Relaxed structures: In0.5625Al0.1875Ga0.25As/In0.25Al0.75As0.875Sb0.125 on InP(001)

Each layer is strained to the substrate's lattice, and an alloy is one quasirandom cell.

A superlattice of the two layers (Al22As45Ga5In21Sb3), relaxed in r2SCAN:
96
Lattice="8.3226 0 0 0 8.3226 0 0 0 35.0213" pbc="T T T"
In 0.013 0.055 0.677
In 0.007 4.107 0.669
In 4.166 0.148 0.773
Ga 4.163 4.024 0.751
As 6.16 4.023 2.182
As 2.171 4.094 2.161
As 2.061 0.034 2.288
As 6.277 0.124 2.306
Al 6.231 2.114 3.737
In 2.127 6.188 3.731
In 6.208 6.199 3.665
In 2.094 2.108 3.84
As 8.19 2.189 5.209
As 8.299 6.133 5.218
As 4.298 2.075 5.277
As 4.198 6.242 5.329
Ga 4.218 4.152 6.649
Al 4.218 0.006 6.661
Ga 8.261 4.161 6.656
In 8.251 8.322 6.667
As 2.08 4.15 7.906
As 2.184 0.004 8.005
As 6.234 4.16 8.111
As 6.119 8.315 8.218
In 2.116 2.111 9.524
Al 6.209 2.106 9.526
In 2.115 6.204 9.524
Ga 6.203 6.203 9.53
As 8.219 2.079 10.907
As 8.21 6.241 10.926
As 4.268 2.185 11.023
As 4.272 6.14 11.041
In 4.226 0.009 12.499
In 8.246 0.009 12.494
Ga 4.225 4.154 12.486
In 8.256 4.151 12.491
As 2.187 4.182 13.843
As 6.128 4.073 14.041
As 2.074 8.296 13.96
As 6.237 0.091 14.166
In 2.123 2.114 15.431
Al 6.194 2.119 15.54
In 2.119 6.201 15.509
In 6.208 6.205 15.577
As 8.26 2.214 16.872
As 4.215 2.083 17.021
As 0.023 6.134 17.071
As 4.141 6.246 17.178
Al 4.15 0.047 18.447
In 0.013 0.08 18.401
Al 0.019 4.099 18.428
Al 4.142 4.119 18.433
As 6.239 4.025 19.727
As 6.149 0.127 19.847
As 2.085 4.111 19.843
As 2.172 0.045 19.919
Al 2.045 6.227 21.181
In 6.269 6.198 21.172
Al 2.121 2.094 21.317
Al 6.204 2.12 21.276
As 8.306 2.106 22.566
As 0.088 6.222 22.625
As 4.186 2.122 22.758
Sb 4.085 6.223 22.832
In 8.251 0.018 24.134
Al 4.261 0.127 24.218
In 0.015 4.145 24.217
Al 4.165 4.054 24.302
As 2.178 4.136 25.739
As 6.159 4.148 25.726
Sb 2.154 0.018 25.758
As 6.172 0.016 25.75
Al 6.207 2.099 27.114
Al 6.192 6.224 27.095
Al 2.105 2.19 27.197
Al 2.123 6.126 27.179
As 8.307 2.195 28.416
As 8.299 6.135 28.432
As 4.164 2.099 28.557
As 4.179 6.228 28.575
In 0.022 0.025 29.883
Al 4.143 0.014 29.919
Al 8.309 4.141 29.887
Al 4.167 4.153 29.941
As 6.258 4.059 31.243
As 6.148 0.114 31.316
As 2.057 4.157 31.286
As 2.176 0.008 31.405
Al 2.102 2.117 32.731
Al 6.216 2.111 32.742
Al 2.025 6.213 32.698
In 6.297 6.227 32.7
As 0.001 2.078 34.032
As 4.157 2.185 34.143
As 0.098 6.247 34.185
Sb 4.084 6.157 34.311
